Relaxed surfaces of ScInTe3 (Cmc21)

Miller indices refer to the conventional cell with roughly a = 4.3 Å, b = 22.8 Å, c = 7.1 Å. A slab's termination, or an adsorbate's site, needn't be the most stable one. Unless it was free, the lattice is the bulk crystal's, which may come from another functional.

A (010) slab (2 In, 2 Sc and 6 Te atoms), relaxed in r2SCAN+rVV10:
10
Lattice="4.2809 0 0 0 7.0651 0 0 0 23.2746" pbc="T T F"
Te 0 5.283 7.47
Te 2.14 2.153 8.418
In 2.14 6.504 8.808
Sc 0 3.516 9.828
Te 2.14 5.056 11.246
Te 0 1.524 12.029
Sc 2.14 7.048 13.447
In 0 2.972 14.466
Te 0 5.686 14.857
Te 2.14 1.751 15.805
